Relaxed structures from a DFT study of interstitial Al at the Si core of the basal 90° Shockley partial in SiC (P63mc)

They can include metastable forms and reference structures, such as a clean host or a free molecule. Learned potentials proposed many of the starting structures, and made any amorphous part.

The defect in the dipole's cell (AlC448Si448, charge -1), relaxed in r2SCAN:
897
Lattice="19.5527 -20.1928 -1.5565 17.7566 20.1928 1.5522 0 0 12.3107" pbc="T T T"
Si 8.978 -2.389 -0.185
C 8.892 -5.51 -0.064
C 17.602 -17.966 -0.007
Si 19.386 -17.341 -0.005
C 19.461 -15.448 -0.009
Si 15.936 -14.805 -0.01
Si 21.247 -14.821 -0.011
C 15.966 -12.914 -0.011
C 21.284 -12.919 -0.014
Si 14.199 -12.291 -0.013
Si 19.51 -12.29 -0.012
Si 24.853 -12.299 -0.022
C 14.199 -10.415 -0.015
C 19.516 -10.398 -0.013
C 24.865 -10.387 -0.018
Si 12.424 -9.804 -0.016
Si 17.736 -9.772 -0.013
Si 23.08 -9.75 -0.015
Si 28.434 -9.745 -0.02
C 12.407 -7.928 -0.021
C 17.711 -7.879 -0.012
C 23.066 -7.844 -0.014
C 28.451 -7.814 -0.015
Si 8.884 -7.36 -0.036
Si 14.164 -7.292 -0.014
Si 19.479 -7.243 -0.012
Si 24.849 -7.188 -0.015
Si 30.256 -7.209 -0.009
C 14.122 -5.414 -0.011
C 19.418 -5.354 -0.011
C 24.805 -5.288 -0.013
C 30.309 -5.313 -0.001
Si 10.645 -4.893 -0.021
Si 5.42 -4.814 -0.021
Si 15.864 -4.754 -0.009
Si 21.181 -4.703 -0.012
Si 32.144 -4.704 0.005
Si 26.588 -4.591 0.017
C 10.653 -3.06 -0.011
C 5.508 -2.928 -0.019
C 15.759 -2.862 -0.002
C 21.047 -2.808 -0.013
C 32.368 -2.818 0.046
Si 13.979 -2.257 0.001
Si 3.811 -2.238 0.012
Si 19.235 -2.196 -0.008
Si 24.519 -2.103 0.043
C 13.771 -0.369 0.025
C 19.015 -0.31 -0.003
C 36.052 -0.305 0.003
C 30.871 -0.241 0.017
C 26.36 -2.702 0.115
Si 30.627 -2.167 0.065
C 4.074 -0.344 0.073
Si 5.944 0.246 0.123
Si 11.982 0.228 0.068
Si 27.134 0.499 0.348
Si 9.404 0.205 1.2
C 8.081 -3.031 1.363
Si 25.039 0.534 1.414
C 8.964 2.097 1.412
C 20.25 -17.978 1.538
C 22.126 -15.462 1.53
C 16.808 -15.438 1.528
Si 18.585 -14.811 1.528
Si 23.923 -14.844 1.521
C 13.321 -12.895 1.528
C 18.621 -12.915 1.526
C 23.955 -12.931 1.519
Si 16.852 -12.289 1.526
Si 22.178 -12.291 1.525
C 11.544 -10.423 1.524
C 16.854 -10.406 1.525
C 22.188 -10.391 1.525
C 27.54 -10.397 1.519
Si 9.77 -9.817 1.522
Si 15.078 -9.788 1.525
Si 20.403 -9.762 1.526
Si 25.76 -9.74 1.522
C 9.763 -7.951 1.51
C 15.055 -7.903 1.524
C 20.382 -7.864 1.527
C 25.762 -7.819 1.523
Si 11.526 -7.334 1.524
Si 16.815 -7.264 1.527
Si 22.158 -7.223 1.525
Si 27.552 -7.165 1.525
C 6.265 -5.459 1.515
C 11.506 -5.472 1.527
C 16.759 -5.378 1.529
C 22.097 -5.331 1.527
C 27.56 -5.245 1.528
Si 8.036 -4.881 1.457
Si 13.236 -4.794 1.527
Si 18.511 -4.728 1.529
Si 23.87 -4.667 1.529
Si 29.411 -4.661 1.532
C 2.919 -2.872 1.544
C 13.161 -2.902 1.539
C 18.387 -2.835 1.532
C 29.527 -2.78 1.533
Si 6.385 -2.358 1.526
Si 11.393 -2.314 1.524
Si 16.59 -2.219 1.539
Si 21.88 -2.17 1.544
Si 27.712 -2.046 1.474
C 21.623 -0.289 1.543
C 33.459 -0.291 1.549
Si 19.845 0.331 1.546
Si 35.224 0.333 1.55
Si 29.967 0.374 1.529
C 14.365 2.177 1.548
C 19.691 2.225 1.543
C 24.877 2.395 1.544
Si 5.189 2.802 1.544
Si 10.746 2.76 1.514
Si 16.135 2.822 1.544
Si 21.435 2.872 1.542
Si 31.861 2.88 1.545
C 5.252 4.704 1.535
C 10.682 4.663 1.529
C 16.054 4.713 1.541
C 21.374 4.757 1.545
C 31.919 4.767 1.544
Si 7.057 5.316 1.507
Si 12.463 5.319 1.538
Si 17.825 5.357 1.541
Si 28.413 5.436 1.545
C 7.077 7.239 1.525
C 12.44 7.229 1.54
C 17.791 7.252 1.542
C 23.107 7.289 1.547
C 28.419 7.306 1.54
Si 10.652 7.862 1.537
Si 16.009 7.87 1.542
Si 21.333 7.89 1.543
Si 26.644 7.905 1.545
C 10.659 9.778 1.541
C 16.009 9.763 1.544
C 21.327 9.767 1.542
C 26.641 9.768 1.536
Si 14.233 10.401 1.544
Si 19.558 10.396 1.543
Si 24.867 10.378 1.538
C 24.868 12.246 1.534
C 14.264 12.304 1.549
C 19.579 12.286 1.545
Si 16.053 12.927 1.549
Si 21.354 12.897 1.542
C 21.403 14.779 1.544
C 23.691 -2.778 1.558
Si 33.232 -2.184 1.571
C 11.15 -0.423 1.59
C 1.374 -0.316 1.556
C 16.366 -0.333 1.557
Si 3.173 0.305 1.57
Si 14.551 0.284 1.581
C 3.366 2.198 1.552
C 30.086 2.274 1.555
Si 26.639 2.971 1.592
C 26.649 4.835 1.569
Si 23.127 5.412 1.552
C 16.124 14.819 1.554
Si 17.917 15.448 1.553
C 18.052 17.343 1.56
Si 16.31 17.99 1.563
C 28.173 -0.212 1.734
C 6.756 -0.521 1.758
C 8.284 -0.528 2.473
Si 8.814 -2.36 2.906
Si 8.883 -7.347 3.044
C 8.882 -5.485 3.019
Si 10.619 -4.838 3.048
C 26.58 -2.665 3.026
Si 24.666 -2.11 3.029
C 30.846 -0.256 3.035
C 24.349 -0.232 3.001
Si 22.511 0.361 3.048
Si 7.942 2.724 2.971
C 7.954 4.648 3.025
C 17.589 -17.967 3.07
Si 19.377 -17.342 3.072
C 19.457 -15.448 3.068
Si 15.946 -14.791 3.068
Si 21.244 -14.82 3.066
C 15.973 -12.906 3.067
C 21.282 -12.918 3.064
Si 14.202 -12.29 3.068
Si 19.508 -12.29 3.066
Si 24.855 -12.302 3.056
C 14.201 -10.416 3.066
C 19.515 -10.398 3.066
C 24.866 -10.39 3.061
Si 12.426 -9.808 3.063
Si 17.735 -9.773 3.066
Si 23.082 -9.749 3.063
Si 28.433 -9.747 3.061
C 12.412 -7.937 3.058
C 17.71 -7.881 3.066
C 23.072 -7.838 3.064
C 28.446 -7.819 3.067
Si 14.166 -7.294 3.062
Si 19.479 -7.244 3.066
Si 24.858 -7.184 3.062
Si 30.246 -7.203 3.078
C 14.124 -5.415 3.062
C 19.417 -5.356 3.068
C 24.827 -5.275 3.059
C 30.282 -5.294 3.091
Si 5.422 -4.82 3.065
Si 15.862 -4.752 3.068
Si 21.18 -4.707 3.067
Si 32.113 -4.701 3.08
Si 26.626 -4.589 3.054
C 5.516 -2.942 3.073
C 10.577 -2.942 3.054
C 15.752 -2.858 3.074
C 21.035 -2.817 3.076
C 32.229 -2.806 3.089
Si 13.967 -2.251 3.083
Si 3.809 -2.247 3.082
Si 19.229 -2.2 3.076
Si 30.442 -2.12 3.085
C 13.682 -0.369 3.138
C 3.992 -0.348 3.112
C 19.004 -0.316 3.076
C 36.059 -0.305 3.095
Si 5.779 0.243 3.146
Si 0.542 0.322 3.104
Si 17.216 0.311 3.087
Si 32.595 0.35 3.066
C 6.075 2.135 3.067
C 11.651 2.12 3.084
C 17.046 2.205 3.081
C 32.719 2.247 3.08
C 22.324 2.251 3.078
C 27.517 2.375 3.143
Si 2.5 2.835 3.095
Si 13.44 2.784 3.088
Si 18.8 2.846 3.079
Si 24.045 2.932 3.094
Si 34.493 2.864 3.08
Si 29.271 2.982 3.09
C 13.367 4.683 3.079
C 18.723 4.733 3.08
C 24.011 4.806 3.097
C 29.294 4.838 3.081
Si 9.756 5.286 3.064
Si 15.147 5.336 3.08
Si 20.483 5.377 3.081
Si 25.769 5.438 3.101
Si 31.064 5.421 3.082
C 9.756 7.214 3.074
C 15.117 7.239 3.081
C 20.453 7.265 3.081
C 25.761 7.307 3.087
Si 7.978 7.875 3.067
Si 13.33 7.862 3.081
Si 18.677 7.879 3.081
Si 23.987 7.903 3.084
Si 29.303 7.903 3.08
C 13.335 9.765 3.084
C 18.672 9.765 3.081
C 23.982 9.769 3.078
Si 11.558 10.42 3.084
Si 16.901 10.397 3.083
Si 22.211 10.389 3.08
C 11.584 12.335 3.092
C 16.93 12.294 3.087
C 22.222 12.269 3.08
Si 13.384 12.943 3.093
Si 18.71 12.916 3.086
Si 23.995 12.865 3.073
C 13.452 14.834 3.103
C 18.774 14.805 3.09
Si 20.557 15.426 3.086
Si 15.262 15.46 3.1
C 15.422 17.353 3.118
Si 18.946 17.979 3.101
Si 11.81 0.219 3.185
Si 27.868 0.56 3.441
Si 8.345 0.215 4.293
C 8.067 -3.01 4.496
Si 29.978 0.523 4.487
C 8.795 2.085 4.502
C 20.245 -17.977 4.61
C 22.124 -15.46 4.604
C 16.806 -15.44 4.608
Si 18.584 -14.813 4.608
Si 23.922 -14.842 4.596
C 13.317 -12.903 4.607
C 18.621 -12.917 4.606
C 23.954 -12.931 4.596
Si 16.852 -12.29 4.607
Si 22.177 -12.291 4.601
C 11.545 -10.423 4.602
C 16.854 -10.406 4.606
C 22.188 -10.39 4.602
C 27.539 -10.399 4.597
Si 9.77 -9.818 4.597
Si 15.077 -9.786 4.604
Si 20.405 -9.761 4.604
Si 25.76 -9.741 4.6
C 9.764 -7.953 4.583
C 15.054 -7.901 4.603
C 20.386 -7.86 4.604
C 25.76 -7.818 4.603
Si 11.525 -7.332 4.588
Si 16.814 -7.264 4.605
Si 22.164 -7.217 4.603
Si 27.547 -7.162 4.606
C 6.266 -5.465 4.597
C 11.505 -5.466 4.581
C 16.757 -5.379 4.607
C 22.113 -5.321 4.603
C 27.537 -5.233 4.613
Si 8.027 -4.872 4.556
Si 13.242 -4.805 4.602
Si 18.508 -4.73 4.606
Si 23.895 -4.659 4.598
Si 29.349 -4.599 4.611
C 2.927 -2.867 4.624
C 13.175 -2.924 4.611
C 18.377 -2.839 4.609
C 23.788 -2.759 4.587
C 29.355 -2.63 4.614
Si 11.412 -2.368 4.624
Si 6.39 -2.299 4.609
Si 16.587 -2.22 4.614
Si 21.922 -2.17 4.596
Si 33.164 -2.18 4.618
Si 27.361 -2.054 4.638
C 1.396 -0.316 4.649
C 16.375 -0.334 4.622
C 21.654 -0.291 4.579
C 33.401 -0.288 4.616
Si 14.575 0.285 4.638
Si 19.858 0.328 4.6
Si 35.192 0.333 4.623
Si 25.083 0.391 4.583
C 3.381 2.192 4.637
C 14.379 2.18 4.621
C 19.694 2.222 4.614
C 24.934 2.292 4.623
C 30.139 2.379 4.622
Si 10.677 2.688 4.597
Si 5.21 2.788 4.628
Si 16.141 2.826 4.619
Si 21.438 2.867 4.613
Si 31.89 2.923 4.621
C 10.65 4.623 4.609
C 5.259 4.694 4.615
C 16.058 4.715 4.618
C 21.374 4.755 4.618
C 26.647 4.833 4.643
C 31.938 4.798 4.62
Si 7.065 5.303 4.587
Si 12.445 5.299 4.615
Si 17.826 5.358 4.618
Si 23.125 5.419 4.623
Si 28.415 5.434 4.629
C 7.08 7.231 4.603
C 12.432 7.218 4.617
C 17.792 7.252 4.619
C 23.105 7.293 4.621
C 28.419 7.305 4.622
Si 10.65 7.861 4.614
Si 16.009 7.87 4.619
Si 21.332 7.891 4.62
Si 26.645 7.906 4.623
C 10.657 9.776 4.619
C 16.009 9.763 4.621
C 21.327 9.768 4.619
C 26.641 9.768 4.614
Si 14.234 10.401 4.623
Si 19.558 10.395 4.621
Si 24.868 10.381 4.615
C 14.266 12.303 4.629
C 19.58 12.284 4.623
C 24.869 12.252 4.611
Si 16.055 12.925 4.628
Si 21.354 12.896 4.62
C 16.126 14.816 4.635
C 21.404 14.777 4.622
Si 17.92 15.448 4.632
C 18.056 17.344 4.645
Si 16.314 17.991 4.649
C 6.604 -0.401 4.688
Si 3.204 0.3 4.671
Si 26.653 2.97 4.665
C 11.018 -0.537 4.834
C 26.849 -0.225 4.766
C 9.481 -0.556 5.513
Si 8.978 -2.389 5.971
C 17.593 -17.967 6.145
Si 19.38 -17.343 6.149
C 19.458 -15.45 6.147
Si 15.933 -14.808 6.145
Si 21.246 -14.821 6.145
C 15.965 -12.916 6.144
C 21.283 -12.919 6.142
Si 14.198 -12.291 6.145
Si 19.509 -12.29 6.143
Si 24.853 -12.3 6.134
C 14.199 -10.415 6.143
C 19.516 -10.398 6.143
C 24.864 -10.389 6.139
Si 12.423 -9.804 6.141
Si 17.736 -9.773 6.144
Si 23.081 -9.749 6.141
Si 28.433 -9.748 6.138
C 12.406 -7.928 6.135
C 17.711 -7.88 6.143
C 23.07 -7.839 6.143
C 28.445 -7.819 6.144
Si 8.884 -7.36 6.12
Si 14.164 -7.293 6.142
Si 19.48 -7.244 6.143
Si 24.854 -7.186 6.143
Si 30.244 -7.201 6.139
C 8.892 -5.51 6.092
C 14.121 -5.414 6.145
C 19.419 -5.355 6.143
C 24.82 -5.278 6.146
C 30.276 -5.288 6.138
Si 10.645 -4.893 6.135
Si 5.422 -4.814 6.135
Si 15.862 -4.754 6.146
Si 21.182 -4.705 6.139
Si 32.104 -4.693 6.147
C 10.654 -3.06 6.145
C 5.511 -2.928 6.137
C 21.04 -2.813 6.126
C 32.202 -2.79 6.145
Si 19.231 -2.199 6.14
Si 30.399 -2.111 6.14
C 19.014 -0.313 6.145
C 24.206 -0.252 6.098
C 30.697 -0.226 6.085
Si 22.458 0.354 6.124
Si 32.529 0.36 6.128
C 11.678 2.121 6.14
C 22.319 2.251 6.146
Si 7.953 2.728 6.09
Si 24.044 2.938 6.147
C 7.957 4.651 6.125
Si 9.756 5.289 6.143
Si 7.977 7.874 6.145
Si 26.617 -4.606 6.172
C 15.756 -2.863 6.154
C 26.556 -2.687 6.217
Si 13.976 -2.258 6.157
Si 3.815 -2.238 6.168
Si 24.619 -2.109 6.152
C 13.768 -0.369 6.181
C 4.078 -0.344 6.23
C 36.049 -0.305 6.153
Si 11.981 0.228 6.224
Si 0.528 0.323 6.17
Si 17.211 0.31 6.161
C 6.106 2.145 6.184
C 17.043 2.204 6.159
C 32.707 2.248 6.158
C 27.491 2.355 6.214
Si 2.495 2.837 6.168
Si 13.452 2.796 6.152
Si 18.8 2.843 6.154
Si 29.255 2.929 6.174
Si 34.487 2.861 6.161
C 13.372 4.689 6.154
C 18.723 4.731 6.156
C 24.009 4.809 6.152
C 29.284 4.806 6.168
Si 15.15 5.34 6.155
Si 20.484 5.376 6.156
Si 25.768 5.442 6.174
Si 31.055 5.409 6.161
C 9.757 7.215 6.151
C 15.118 7.24 6.157
C 20.454 7.264 6.157
C 25.76 7.31 6.163
Si 13.33 7.86 6.155
Si 18.677 7.878 6.158
Si 23.987 7.904 6.159
Si 29.304 7.904 6.16
C 13.335 9.763 6.158
C 18.673 9.764 6.16
C 23.982 9.77 6.155
Si 11.557 10.417 6.159
Si 16.902 10.396 6.161
Si 22.211 10.389 6.157
C 11.584 12.33 6.165
C 16.932 12.292 6.164
C 22.222 12.268 6.158
Si 13.382 12.945 6.166
Si 18.711 12.915 6.163
Si 23.995 12.862 6.152
C 13.442 14.842 6.172
C 18.778 14.804 6.167
Si 20.56 15.428 6.165
Si 15.251 15.462 6.17
C 15.377 17.36 6.175
Si 18.956 17.979 6.179
Si 5.946 0.246 6.279
Si 27.153 0.531 6.484
Si 9.404 0.205 7.356
C 8.081 -3.031 7.519
Si 8.036 -4.881 7.613
C 23.69 -2.778 7.643
Si 25.04 0.548 7.563
C 8.964 2.097 7.568
C 20.248 -17.979 7.69
C 22.125 -15.462 7.684
C 16.805 -15.441 7.684
Si 18.583 -14.812 7.684
Si 23.923 -14.844 7.676
C 13.319 -12.904 7.684
C 18.62 -12.917 7.682
C 23.954 -12.932 7.676
Si 16.849 -12.294 7.683
Si 22.178 -12.291 7.679
C 11.545 -10.425 7.681
C 16.854 -10.409 7.682
C 22.188 -10.391 7.68
C 27.54 -10.397 7.677
Si 9.77 -9.818 7.678
Si 15.077 -9.789 7.682
Si 20.403 -9.763 7.682
Si 25.76 -9.741 7.678
C 9.763 -7.952 7.666
C 15.055 -7.904 7.68
C 20.382 -7.864 7.682
C 25.76 -7.82 7.682
Si 11.526 -7.335 7.68
Si 16.815 -7.264 7.682
Si 22.158 -7.223 7.681
Si 27.55 -7.168 7.689
C 6.265 -5.459 7.671
C 11.506 -5.472 7.683
C 16.759 -5.378 7.684
C 22.098 -5.331 7.68
C 27.555 -5.247 7.699
Si 13.236 -4.794 7.683
Si 18.511 -4.729 7.683
Si 23.869 -4.668 7.677
Si 29.404 -4.66 7.701
C 2.918 -2.872 7.697
C 13.16 -2.902 7.695
C 18.387 -2.836 7.683
C 29.489 -2.774 7.727
Si 6.386 -2.358 7.682
Si 11.393 -2.314 7.68
Si 16.59 -2.219 7.693
Si 21.879 -2.171 7.663
Si 33.205 -2.181 7.662
Si 27.664 -2.088 7.742
C 11.15 -0.423 7.746
C 1.374 -0.316 7.707
C 16.366 -0.333 7.71
C 21.633 -0.289 7.667
C 28.19 -0.288 7.726
C 33.409 -0.287 7.656
Si 3.173 0.305 7.724
Si 14.551 0.283 7.736
Si 19.85 0.331 7.684
Si 35.197 0.333 7.682
Si 29.933 0.369 7.668
C 3.365 2.197 7.707
C 14.365 2.177 7.703
C 19.693 2.224 7.69
C 30.077 2.267 7.708
C 24.881 2.401 7.702
Si 5.189 2.802 7.699
Si 10.745 2.76 7.669
Si 16.135 2.822 7.698
Si 21.437 2.872 7.685
Si 31.851 2.876 7.7
C 5.252 4.703 7.69
C 10.682 4.663 7.685
C 16.054 4.713 7.695
C 21.375 4.756 7.693
C 31.916 4.764 7.699
C 26.646 4.851 7.718
Si 7.057 5.316 7.663
Si 12.463 5.319 7.693
Si 17.825 5.357 7.695
Si 23.128 5.413 7.696
Si 28.415 5.436 7.707
C 7.077 7.238 7.681
C 12.44 7.228 7.695
C 17.791 7.251 7.696
C 23.107 7.29 7.696
C 28.42 7.306 7.699
Si 10.652 7.86 7.692
Si 16.009 7.869 7.697
Si 21.334 7.89 7.696
Si 26.645 7.904 7.701
C 10.657 9.776 7.696
C 16.009 9.762 7.699
C 21.327 9.767 7.696
C 26.642 9.768 7.692
Si 14.233 10.4 7.698
Si 19.559 10.395 7.698
Si 24.867 10.378 7.694
C 24.868 12.246 7.69
C 14.266 12.302 7.701
C 19.581 12.285 7.701
Si 16.054 12.925 7.702
Si 21.355 12.897 7.698
C 16.125 14.817 7.703
C 21.405 14.778 7.7
Si 17.918 15.447 7.704
C 18.051 17.343 7.708
Si 16.308 17.991 7.704
Si 26.645 2.993 7.752
C 6.756 -0.522 7.914
C 8.284 -0.528 8.629
C 26.386 -2.677 9.118
Si 8.814 -2.36 9.062
Si 24.549 -2.103 9.141
C 24.293 -0.215 9.142
Si 7.942 2.724 9.127
C 17.594 -17.967 9.224
Si 19.38 -17.342 9.226
C 19.458 -15.449 9.223
Si 15.938 -14.806 9.225
Si 21.244 -14.82 9.221
C 15.967 -12.916 9.223
C 21.282 -12.919 9.219
Si 14.199 -12.295 9.223
Si 19.508 -12.29 9.221
Si 24.855 -12.301 9.212
C 14.201 -10.419 9.221
C 19.515 -10.399 9.22
C 24.866 -10.388 9.218
Si 12.426 -9.809 9.218
Si 17.735 -9.774 9.221
Si 23.081 -9.75 9.219
Si 28.434 -9.745 9.219
C 12.413 -7.938 9.213
C 17.71 -7.881 9.221
C 23.068 -7.842 9.22
C 28.45 -7.815 9.226
Si 8.883 -7.347 9.2
Si 14.167 -7.293 9.217
Si 19.478 -7.244 9.221
Si 24.851 -7.187 9.22
Si 30.255 -7.209 9.226
C 8.881 -5.486 9.175
C 14.125 -5.415 9.217
C 19.416 -5.355 9.222
C 24.81 -5.284 9.22
C 30.306 -5.313 9.23
Si 5.421 -4.82 9.22
Si 10.619 -4.838 9.204
Si 15.863 -4.752 9.223
Si 21.178 -4.705 9.219
Si 32.137 -4.703 9.223
Si 26.594 -4.59 9.219
C 5.513 -2.942 9.228
C 10.577 -2.942 9.21
C 15.755 -2.858 9.23
C 21.041 -2.812 9.215
C 32.339 -2.815 9.194
Si 13.969 -2.251 9.239
Si 3.806 -2.247 9.237
Si 19.232 -2.198 9.223
Si 30.592 -2.157 9.195
C 19.009 -0.313 9.222
C 30.856 -0.256 9.169
C 36.044 -0.304 9.23
Si 0.534 0.321 9.249
Si 17.219 0.311 9.237
Si 22.478 0.371 9.186
Si 32.604 0.352 9.205
C 6.075 2.135 9.222
C 11.652 2.12 9.24
C 17.046 2.205 9.234
C 32.716 2.243 9.234
C 22.307 2.259 9.226
Si 2.498 2.834 9.249
Si 13.441 2.784 9.243
Si 18.8 2.846 9.23
Si 29.239 2.943 9.242
Si 34.491 2.863 9.236
Si 24.021 2.958 9.24
C 7.954 4.648 9.181
C 13.368 4.683 9.234
C 18.724 4.733 9.233
C 24.002 4.823 9.243
C 29.293 4.814 9.243
Si 9.756 5.286 9.219
Si 15.148 5.336 9.236
Si 20.485 5.377 9.233
Si 31.056 5.408 9.239
C 9.756 7.214 9.229
C 15.117 7.239 9.236
C 20.455 7.266 9.235
C 25.76 7.308 9.244
Si 7.978 7.875 9.224
Si 13.33 7.862 9.236
Si 18.677 7.879 9.235
Si 23.986 7.902 9.237
Si 29.303 7.9 9.238
C 13.335 9.765 9.238
C 18.672 9.765 9.237
C 23.981 9.769 9.233
Si 11.557 10.421 9.234
Si 16.901 10.397 9.238
Si 22.211 10.389 9.235
C 11.583 12.337 9.235
C 16.93 12.294 9.24
C 22.222 12.269 9.236
Si 13.382 12.946 9.236
Si 18.71 12.916 9.24
Si 23.995 12.864 9.229
C 13.447 14.84 9.234
C 18.774 14.805 9.242
Si 20.557 15.426 9.24
Si 15.256 15.463 9.239
C 15.404 17.358 9.23
Si 18.945 17.979 9.25
C 13.683 -0.368 9.294
C 3.99 -0.348 9.267
Si 5.777 0.243 9.301
Si 11.811 0.219 9.341
C 27.497 2.393 9.28
Si 25.767 5.439 9.257
Al 27.649 0.45 9.458
Si 8.344 0.215 10.448
C 9.764 -7.954 10.738
Si 11.525 -7.332 10.743
C 11.505 -5.466 10.736
Si 8.026 -4.872 10.711
C 8.066 -3.01 10.651
C 23.743 -2.755 10.742
C 21.635 -0.282 10.734
Si 30.098 0.42 10.74
C 8.795 2.085 10.658
Si 7.064 5.303 10.742
C 20.247 -17.977 10.765
C 22.125 -15.46 10.759
C 16.81 -15.438 10.763
Si 18.586 -14.811 10.763
Si 23.922 -14.842 10.751
C 13.315 -12.91 10.761
C 18.621 -12.916 10.76
C 23.954 -12.931 10.751
Si 16.85 -12.293 10.761
Si 22.177 -12.291 10.756
C 11.545 -10.425 10.757
C 16.854 -10.408 10.76
C 22.187 -10.392 10.757
C 27.54 -10.398 10.753
Si 9.77 -9.819 10.752
Si 15.078 -9.787 10.758
Si 20.404 -9.762 10.759
Si 25.764 -9.735 10.755
C 15.055 -7.901 10.758
C 20.382 -7.862 10.759
C 25.767 -7.808 10.758
Si 16.815 -7.263 10.76
Si 22.159 -7.22 10.759
Si 27.557 -7.136 10.762
C 6.265 -5.466 10.752
C 16.758 -5.377 10.762
C 22.101 -5.324 10.759
C 27.561 -5.174 10.77
Si 13.243 -4.805 10.757
Si 18.51 -4.728 10.762
Si 23.877 -4.662 10.756
Si 29.444 -4.601 10.772
C 2.919 -2.866 10.777
C 13.176 -2.924 10.766
C 18.387 -2.835 10.764
C 29.904 -2.783 10.779
Si 11.413 -2.368 10.78
Si 6.388 -2.299 10.764
Si 16.592 -2.219 10.769
Si 21.897 -2.162 10.752
Si 33.219 -2.185 10.771
Si 26.757 -1.938 10.769
C 6.603 -0.401 10.843
C 1.388 -0.316 10.799
C 16.381 -0.332 10.776
C 33.422 -0.288 10.764
Si 3.2 0.3 10.824
Si 14.578 0.286 10.793
Si 19.848 0.332 10.755
Si 35.204 0.332 10.773
Si 24.92 0.484 10.762
C 3.38 2.192 10.791
C 14.381 2.18 10.776
C 19.686 2.225 10.769
C 30.092 2.293 10.783
C 24.868 2.354 10.778
Si 10.677 2.688 10.753
Si 5.209 2.788 10.783
Si 16.143 2.825 10.774
Si 21.428 2.873 10.769
Si 26.632 2.945 10.809
Si 31.873 2.885 10.779
C 10.65 4.623 10.764
C 5.259 4.693 10.77
C 16.059 4.715 10.773
C 21.372 4.758 10.773
C 26.638 4.822 10.801
C 31.922 4.768 10.778
Si 12.446 5.299 10.77
Si 17.828 5.358 10.773
Si 23.122 5.424 10.778
Si 28.408 5.42 10.783
C 7.08 7.231 10.758
C 12.432 7.218 10.772
C 17.793 7.252 10.774
C 23.104 7.297 10.777
C 28.417 7.296 10.777
Si 10.65 7.862 10.769
Si 16.01 7.87 10.774
Si 21.332 7.892 10.775
Si 26.644 7.902 10.78
C 10.658 9.778 10.773
C 16.009 9.764 10.776
C 21.326 9.768 10.774
C 26.641 9.765 10.77
Si 14.233 10.403 10.776
Si 19.557 10.396 10.776
Si 24.868 10.379 10.771
C 24.869 12.25 10.767
C 14.264 12.307 10.778
C 19.578 12.285 10.778
Si 16.053 12.928 10.779
Si 21.353 12.896 10.776
C 16.123 14.821 10.78
C 21.402 14.777 10.777
Si 17.917 15.449 10.782
C 18.049 17.346 10.787
Si 16.305 17.991 10.782
C 11.019 -0.537 10.989
C 26.58 -0.106 10.963
Si 28.73 -1.372 11.13
C 9.482 -0.556 11.668
Si 7.953 2.728 12.245
C 24.127 -0.239 12.288
Si 0.529 0.323 12.327
Si 17.212 0.311 12.32
Si 22.41 0.365 12.303
Si 32.628 0.362 12.328
C 6.105 2.144 12.339
C 11.679 2.122 12.296
C 17.043 2.204 12.316
C 22.297 2.26 12.31
C 32.726 2.251 12.319
Si 2.496 2.837 12.324
Si 13.453 2.796 12.307
Si 18.799 2.844 12.313
Si 29.233 2.906 12.336
Si 34.499 2.866 12.318
Si 24.017 2.959 12.314
C 7.957 4.651 12.28
C 13.373 4.689 12.309
C 18.724 4.732 12.313
C 24 4.822 12.318
C 29.28 4.788 12.32
Si 9.757 5.29 12.298
Si 15.151 5.34 12.31
Si 20.485 5.376 12.314
Si 25.766 5.434 12.332
Si 31.049 5.398 12.316
C 9.757 7.217 12.306
C 15.119 7.24 12.312
C 20.454 7.265 12.314
C 25.76 7.305 12.321
Si 7.978 7.875 12.3
Si 13.332 7.861 12.31
Si 18.677 7.879 12.314
Si 23.986 7.9 12.317
Si 29.302 7.901 12.312
C 13.337 9.763 12.313
C 18.672 9.765 12.315
C 23.981 9.768 12.311
Si 11.56 10.417 12.314
Si 16.9 10.398 12.316
Si 22.211 10.388 12.313
C 11.589 12.327 12.319
C 16.928 12.295 12.318
C 22.221 12.268 12.313
Si 13.385 12.944 12.32
Si 18.709 12.917 12.318
Si 23.995 12.861 12.307
C 13.454 14.84 12.324
C 18.773 14.807 12.321
Si 20.557 15.429 12.319
Si 15.261 15.463 12.324
C 15.413 17.357 12.327
Si 18.946 17.98 12.332
C 27.475 2.333 12.372
